Relaxed surfaces of MnIr2 (Cmmm)

Miller indices refer to the conventional cell with roughly a = 11.6 Å, b = 3.9 Å, c = 3.7 Å. A slab's termination, or an adsorbate's site, needn't be the most stable one. Unless it was free, the lattice is the bulk crystal's, which may come from another functional.

A (311) slab with O added as an adsorbate (Ir32Mn16O, net moment 0.1 μB), relaxed in RPBE with the first 24 atoms held:
49
Lattice="-4.1336 7.052 0 -6.6886 -7.052 0 0 0 20.9796" pbc="T T F"
Mn -5.411 -3.196 5.894
Mn -6.775 -0.78 5.907
Mn -1.364 -0.78 5.907
Mn -4.134 3.856 5.894
Ir -6.744 -5.481 5.955
Ir -8.159 -3.174 5.997
Ir -9.461 -0.853 5.98
Ir -4.05 -0.853 5.98
Ir -8.136 1.528 5.96
Ir -2.725 1.528 5.96
Ir -5.466 1.571 5.955
Ir -6.882 3.878 5.997
Ir -6.738 -2.38 8.145
Mn -4.035 -2.349 8.125
Ir -5.411 -0.013 8.126
Mn -6.793 2.337 8.123
Mn -1.382 2.337 8.123
Ir -5.461 4.672 8.145
Mn -2.758 4.703 8.125
Ir -4.133 7.039 8.126
Ir -5.378 -4.697 8.176
Ir -8.115 0.002 8.176
Ir -2.704 0.002 8.176
Ir -4.101 2.355 8.176
Ir -3.986 -3.931 10.34
Ir -2.659 -1.552 10.33
Ir -5.373 -1.548 10.316
Ir -6.735 0.833 10.305
Ir -1.335 0.82 10.336
Ir -2.683 3.14 10.295
Ir -4.085 5.493 10.301
Mn -6.689 -3.9 10.351
Ir -8.064 -1.536 10.36
Mn -9.444 0.789 10.356
Mn -4.043 0.806 10.382
Mn -5.407 3.142 10.37
Ir -6.602 -5.44 12.481
Ir -8.025 -3.132 12.523
Ir -5.361 -3.086 12.527
Ir -9.466 -0.734 12.481
Ir -3.965 -0.737 12.476
Ir -4.069 3.921 12.503
Ir -6.743 3.988 12.512
Mn -6.718 -0.808 12.6
Mn -1.287 -0.777 12.564
Mn -8.075 1.631 12.62
Ir -5.328 1.621 12.55
Mn -2.668 1.624 12.57
O -6.79 0.729 13.704

A (311) slab with O added as an adsorbate (Ir32Mn16O, net moment 0.1 μB), relaxed in RPBE with the first 24 atoms held:
49
Lattice="-4.1336 7.052 0 -6.6886 -7.052 0 0 0 20.9796" pbc="T T F"
Mn -5.411 -3.196 5.894
Mn -6.775 -0.78 5.907
Mn -1.364 -0.78 5.907
Mn -4.134 3.856 5.894
Ir -6.744 -5.481 5.955
Ir -8.159 -3.174 5.997
Ir -9.461 -0.853 5.98
Ir -4.05 -0.853 5.98
Ir -8.136 1.528 5.96
Ir -2.725 1.528 5.96
Ir -5.466 1.571 5.955
Ir -6.882 3.878 5.997
Ir -6.738 -2.38 8.145
Mn -4.035 -2.349 8.125
Ir -5.411 -0.013 8.126
Mn -6.793 2.337 8.123
Mn -1.382 2.337 8.123
Ir -5.461 4.672 8.145
Mn -2.758 4.703 8.125
Ir -4.133 7.039 8.126
Ir -5.378 -4.697 8.176
Ir -8.115 0.002 8.176
Ir -2.704 0.002 8.176
Ir -4.101 2.355 8.176
Mn -6.681 -3.894 10.349
Ir -3.96 -3.908 10.297
Ir -8.059 -1.546 10.347
Ir -5.35 -1.539 10.323
Mn -9.439 0.791 10.348
Ir -6.74 0.821 10.332
Ir -1.321 0.825 10.324
Ir -2.686 3.121 10.339
Mn -5.395 3.158 10.348
Ir -4.088 5.506 10.324
Ir -2.654 -1.543 10.353
Mn -4.033 0.785 10.351
Ir -6.547 -5.416 12.46
Ir -7.99 -3.124 12.522
Ir -5.333 -3.063 12.507
Ir -9.403 -0.702 12.493
Ir -5.348 1.638 12.463
Ir -6.72 3.886 12.506
Ir -4.05 3.971 12.52
Mn -6.676 -0.773 12.554
Mn -1.245 -0.767 12.639
Ir -4.019 -0.743 12.554
Mn -8.06 1.635 12.58
Mn -2.624 1.648 12.612
O -2.55 0.113 13.727
